Relaxed structures: Fm-3m ZrC(100) on Fm-3m ZrN(100)

1 cell of ZrC(100) on 1 of ZrN(100), with [01-1] along [011]; the film is strained by −2.7% and −2.7% in the plane and +1.1% along its normal. The learned potential PET-MAD placed the film on the substrate, for up to three pairs of terminations. DFT then relaxed up to 6 Å on each side of the interface, with the rest of the substrate held and the rest of the film rigid, and the same atoms of each slab alone.

The strained slab of Fm-3m ZrC(100) alone (5 C and 5 Zr atoms), relaxed in r2SCAN+rVV10:
10
Lattice="3.2387 0 0 0 3.2387 0 0 0 23.04" pbc="T T F"
Zr 1.624 1.618 6.833
C 0.004 3.236 6.787
C 1.624 1.618 9.126
Zr 0.005 3.237 9.15
Zr 1.624 1.618 11.52
C 0.005 3.237 11.52
C 1.621 1.617 13.906
Zr 0.003 3.238 13.861
Zr 1.622 1.617 16.188
C 0.003 3.235 16.272
